Relaxed structures: I41/amd CaCrO4(100) on I-42d CuGaS2(101)

2 cells of CaCrO4(100) on 3 of CuGaS2(101), with [001] along [11-1]; the film is strained by +3.0% and +0.4% in the plane and −0.7% along its normal. The learned potential PET-MAD placed the film on the substrate, for up to three pairs of terminations. DFT then relaxed up to 6 Å on each side of the interface, with the rest of the substrate held and the rest of the film rigid, and the same atoms of each slab alone.

The strained slab of I41/amd CaCrO4(100) alone (20 Ca, 20 Cr and 80 O atoms), relaxed in r2SCAN+rVV10:
120
Lattice="-2.6528 5.8653 0 -13.2638 -5.8653 0 0 0 30.24" pbc="T T F"
O -13.31 -2.474 6.711
O -10.129 -0.689 6.711
O -6.678 0.459 6.711
O -3.497 2.244 6.711
O -10.489 -3.083 7.917
O -8.101 -2.039 7.904
Cr -9.708 -1.622 7.947
Cr -13.731 -1.541 7.947
O -15.338 -1.123 7.904
O -3.857 -0.151 7.917
O -12.95 -0.079 7.916
O -1.469 0.893 7.905
Cr -3.076 1.31 7.947
Cr -7.099 1.392 7.947
O -8.706 1.809 7.903
O -6.318 2.853 7.917
Ca -12.426 -4.437 8.065
Ca -5.794 -1.504 8.065
Ca -11.012 1.274 8.066
Ca -4.38 4.206 8.066
O -13.333 -2.459 9.271
O -10.105 -0.703 9.271
O -6.702 0.473 9.271
O -3.474 2.23 9.271
O -12.14 -5.037 10.279
O -5.508 -2.104 10.279
O -11.3 1.874 10.28
O -4.668 4.807 10.28
Ca -13.043 -3.047 11.533
O -10.676 -2.642 11.521
O -12.764 -0.52 11.522
Ca -10.397 -0.115 11.532
Ca -6.411 -0.115 11.533
O -4.045 0.291 11.521
O -6.132 2.413 11.522
Ca -3.765 2.818 11.532
Cr -9.086 -3.045 11.557
O -8.278 -1.619 11.566
O -15.162 -1.542 11.566
Cr -14.354 -0.116 11.556
Cr -2.454 -0.113 11.557
O -1.646 1.313 11.566
O -8.53 1.39 11.566
Cr -7.723 2.816 11.556
O -12.057 -5.065 12.868
O -5.425 -2.133 12.868
O -11.384 1.905 12.87
O -4.753 4.838 12.87
O -13.374 -2.496 13.788
O -10.067 -0.666 13.787
O -6.742 0.436 13.788
O -3.435 2.266 13.787
Ca -12.398 -4.514 15.12
O -10.575 -3.024 15.12
O -8.162 -1.946 15.12
Cr -13.691 -1.576 15.121
Cr -9.75 -1.586 15.12
Ca -5.766 -1.581 15.12
O -15.279 -1.215 15.121
O -12.866 -0.138 15.12
O -3.944 -0.091 15.12
O -1.53 0.987 15.12
Cr -3.118 1.347 15.12
Ca -11.04 1.351 15.121
Cr -7.059 1.357 15.121
O -8.647 1.718 15.121
O -6.234 2.795 15.12
Ca -4.408 4.284 15.121
O -13.374 -2.494 16.454
O -10.067 -0.666 16.452
O -6.742 0.439 16.454
O -3.435 2.266 16.452
O -12.056 -5.066 17.372
O -5.425 -2.133 17.372
O -11.384 1.903 17.373
O -4.752 4.835 17.373
Ca -13.043 -3.048 18.709
Cr -9.087 -3.045 18.683
O -10.677 -2.642 18.716
O -8.281 -1.619 18.673
O -15.161 -1.542 18.674
O -12.763 -0.519 18.717
Cr -14.354 -0.116 18.683
Ca -10.397 -0.115 18.708
Ca -6.411 -0.115 18.709
Cr -2.455 -0.112 18.683
O -4.045 0.29 18.716
O -1.649 1.314 18.673
O -8.529 1.391 18.674
O -6.131 2.413 18.717
Cr -7.722 2.817 18.683
Ca -3.765 2.818 18.708
O -12.138 -5.039 19.961
O -5.506 -2.107 19.961
O -11.302 1.881 19.963
O -4.67 4.813 19.963
O -13.333 -2.459 20.979
O -10.109 -0.706 20.978
O -6.701 0.474 20.979
O -3.477 2.226 20.978
Ca -12.42 -4.451 22.172
Ca -5.788 -1.518 22.172
Ca -11.018 1.284 22.172
Ca -4.386 4.217 22.172
O -10.49 -3.081 22.34
Cr -9.711 -1.619 22.306
Cr -13.73 -1.546 22.308
O -12.95 -0.084 22.341
O -3.858 -0.149 22.34
Cr -3.079 1.314 22.306
Cr -7.098 1.387 22.308
O -6.319 2.848 22.341
O -8.103 -2.034 22.352
O -15.337 -1.129 22.351
O -1.471 0.899 22.352
O -8.705 1.803 22.351
O -13.306 -2.482 23.54
O -10.134 -0.681 23.537
O -6.675 0.451 23.54
O -3.502 2.252 23.537

The interface (20 Ca, 20 Cr, 30 Cu, 30 Ga, 80 O and 60 S atoms), relaxed in r2SCAN+rVV10:
240
Lattice="-2.6528 5.8653 0 -13.2638 -5.8653 0 0 0 56" pbc="T T F"
S -14.59 -0.834 7.414
S -9.284 -0.834 7.414
S -3.979 -0.834 7.414
S -11.998 -3.13 8.401
S -9.345 2.735 8.401
S -4.04 2.735 8.401
Ga -13.644 0.771 8.539
Ga -8.339 0.771 8.539
Ga -3.034 0.771 8.539
Ga -10.619 -1.472 9.093
Ga -5.313 -1.472 9.093
Ga -2.661 4.394 9.093
S -11.863 0.371 9.822
S -6.557 0.371 9.822
S -1.252 0.371 9.822
Cu -13.165 -3.69 10.282
Cu -10.512 2.175 10.282
Cu -5.207 2.175 10.282
S -14.603 -1.992 10.924
S -9.297 -1.992 10.924
S -6.644 3.873 10.924
Cu -13.297 -0.219 11.505
Cu -7.991 -0.219 11.505
Cu -2.686 -0.22 11.505
S -11.937 -4.296 12.116
S -9.284 1.569 12.116
S -3.979 1.569 12.116
Ga -10.611 -2.533 12.706
Ga -7.958 3.332 12.706
Ga -2.653 3.332 12.706
S -11.94 -0.767 13.297
S -6.634 -0.767 13.297
S -3.982 5.098 13.297
Ga -13.264 -4.866 13.889
Ga -10.611 0.999 13.889
Ga -5.306 0.999 13.889
S -9.285 -3.099 14.482
S -6.632 2.767 14.482
S -1.326 2.767 14.482
Cu -13.264 -1.333 15.071
Cu -7.958 -1.333 15.071
Cu -5.306 4.532 15.071
S -14.588 0.433 15.663
S -9.282 0.433 15.663
S -3.977 0.433 15.663
Cu -10.611 -3.666 16.255
Cu -7.958 2.199 16.255
Cu -2.653 2.199 16.255
S -11.937 -1.901 16.844
S -6.632 -1.901 16.844
S -3.979 3.964 16.844
Ga -10.611 -0.134 17.438
Ga -5.306 -0.134 17.438
Ga -2.653 5.732 17.438
S -11.94 1.633 18.029
S -6.634 1.633 18.029
S -1.329 1.633 18.029
Ga -13.264 -2.466 18.62
Ga -7.958 -2.466 18.62
Ga -5.306 3.399 18.62
S -14.59 -0.699 19.214
S -9.285 -0.699 19.214
S -3.979 -0.699 19.214
Cu -13.264 1.066 19.803
Cu -7.958 1.066 19.803
Cu -2.653 1.066 19.803
S -11.935 -3.033 20.395
S -9.282 2.832 20.395
S -3.977 2.832 20.395
Cu -10.611 -1.267 20.986
Cu -5.306 -1.267 20.986
Cu -2.653 4.599 20.986
S -11.937 0.499 21.576
S -6.632 0.499 21.576
S -1.326 0.499 21.576
Ga -13.264 -3.599 22.169
Ga -10.611 2.266 22.169
Ga -5.306 2.266 22.169
S -14.593 -1.833 22.761
S -9.287 -1.833 22.761
S -6.634 4.032 22.761
Ga -13.264 -0.067 23.352
Ga -7.958 -0.067 23.352
Ga -2.653 -0.067 23.352
S -11.937 -4.165 23.946
S -9.285 1.701 23.946
S -3.979 1.701 23.946
Cu -10.611 -2.4 24.535
Cu -7.958 3.466 24.535
Cu -2.653 3.466 24.535
S -6.604 -0.635 25.1
S -3.955 5.252 25.113
S -11.97 -0.649 25.153
Cu -10.565 1.063 25.74
Cu -5.31 1.14 25.697
Cu -13.251 -4.712 25.768
S -9.262 -3.023 26.238
S -6.6 2.913 26.283
S -1.367 2.908 26.348
Ga -7.89 -1.321 26.861
Ga -13.337 -1.171 26.934
Ga -2.655 -1.163 26.864
S -9.132 0.509 27.432
S -3.943 0.628 27.44
S -12.043 -5.315 27.629
Ga -10.545 -3.591 28.049
Ga -7.744 2.216 28.151
Ga -2.707 2.43 28.164
S -6.473 -1.846 28.596
S -11.835 -1.742 28.624
S -4.075 4.208 28.719
Cu -10.817 0.286 28.788
Cu -5.488 0.131 28.893
Cu -0.287 0.258 29.404
Cu -13.33 -2.843 29.66
Cu -7.734 -2.968 29.934
S -12.127 1.66 29.865
S -6.743 1.512 30.043
Cu -5.652 3.458 30.046
S -1.764 1.86 30.113
O -3.929 -1.609 31.527
O -3.075 5.577 31.491
O -7.255 -2.997 31.779
O -13.607 0.803 31.913
O -10.296 -2.572 32.813
O -10.474 0.396 32.825
O -3.853 3.326 32.754
Cr -4.439 -0.917 32.921
O -6.057 -0.575 32.889
Cr -3.001 4.742 32.877
Cr -9.675 1.839 33.045
Cr -11.148 -3.982 33.086
O -12.726 -3.494 33.144
O -14.703 -1.589 33.142
Ca -8.408 -1.14 33.084
Ca -12.405 -0.981 33.109
O -3.72 0.558 33.071
Ca -5.781 1.921 33.054
Ca -1.755 1.881 33.058
O -8.092 1.402 33.157
O -0.924 -0.149 34.097
O -6.681 3.904 34.148
O -7.571 -3.138 34.325
O -13.263 1.046 34.407
O -12.115 -1.593 35.301
O -8.761 -0.576 35.291
O -5.581 1.35 35.292
O -2.123 2.343 35.299
O -14.992 -1.131 36.536
O -5.953 -1.038 36.542
O -3.559 -0.018 36.519
Ca -1.177 0.365 36.485
Ca -6.5 3.334 36.511
O -4.131 3.733 36.513
O -12.586 -3.972 36.557
O -10.168 -2.972 36.616
Cr -11.752 -2.559 36.584
Ca -7.83 -2.54 36.569
Ca -13.1 0.352 36.589
Cr -9.167 0.387 36.569
Cr -5.149 0.394 36.562
O -10.751 0.803 36.552
O -8.347 1.807 36.561
Cr -2.542 3.308 36.562
O -12.14 -1.632 37.879
O -8.815 -0.527 37.881
O -5.509 1.3 37.879
O -2.184 2.405 37.881
O -7.498 -3.099 38.798
O -0.866 -0.166 38.798
O -13.458 0.937 38.8
O -6.826 3.869 38.8
Cr -11.122 -4.008 40.132
O -12.71 -3.647 40.132
O -10.297 -2.57 40.131
O -14.877 -1.445 40.131
Ca -12.481 -1.081 40.131
Ca -8.471 -1.081 40.132
Cr -4.49 -1.075 40.132
O -6.078 -0.714 40.132
O -10.659 0.409 40.131
O -3.665 0.363 40.131
O -8.246 1.487 40.131
Cr -9.834 1.847 40.131
Ca -5.85 1.852 40.131
Ca -1.839 1.852 40.132
O -4.027 3.342 40.131
Cr -3.202 4.78 40.131
O -7.498 -3.099 41.463
O -0.866 -0.166 41.463
O -13.458 0.939 41.465
O -6.826 3.872 41.465
O -12.14 -1.632 42.383
O -8.815 -0.53 42.384
O -5.508 1.3 42.383
O -2.183 2.403 42.384
O -12.592 -3.974 43.685
O -10.194 -2.951 43.729
Cr -11.785 -2.548 43.694
Ca -7.828 -2.547 43.719
O -14.997 -1.118 43.684
O -5.96 -1.042 43.685
O -3.562 -0.019 43.729
Ca -13.127 0.385 43.72
Cr -9.171 0.388 43.695
Cr -5.153 0.384 43.694
Ca -1.196 0.386 43.719
O -10.761 0.791 43.727
O -8.365 1.814 43.684
Ca -6.495 3.318 43.72
Cr -2.539 3.321 43.695
O -4.129 3.723 43.727
O -12.222 -1.606 44.972
O -8.733 -0.552 44.974
O -5.59 1.326 44.972
O -2.101 2.381 44.974
O -7.54 -3.139 45.989
O -0.908 -0.206 45.989
O -13.417 0.974 45.991
O -6.785 3.907 45.991
Ca -8.449 -1.148 47.183
Ca -12.504 -1.018 47.183
Ca -1.817 1.784 47.183
Ca -5.872 1.915 47.183
Cr -11.161 -3.978 47.319
Cr -4.529 -1.046 47.319
Cr -9.795 1.814 47.317
Cr -3.163 4.747 47.317
O -12.768 -3.562 47.363
O -10.382 -2.517 47.353
O -14.819 -1.534 47.363
O -6.136 -0.629 47.363
O -10.574 0.352 47.351
O -3.75 0.416 47.353
O -8.187 1.399 47.363
O -3.942 3.284 47.351
O -7.565 -3.113 48.549
O -0.933 -0.18 48.549
O -13.39 0.951 48.551
O -6.758 3.884 48.551
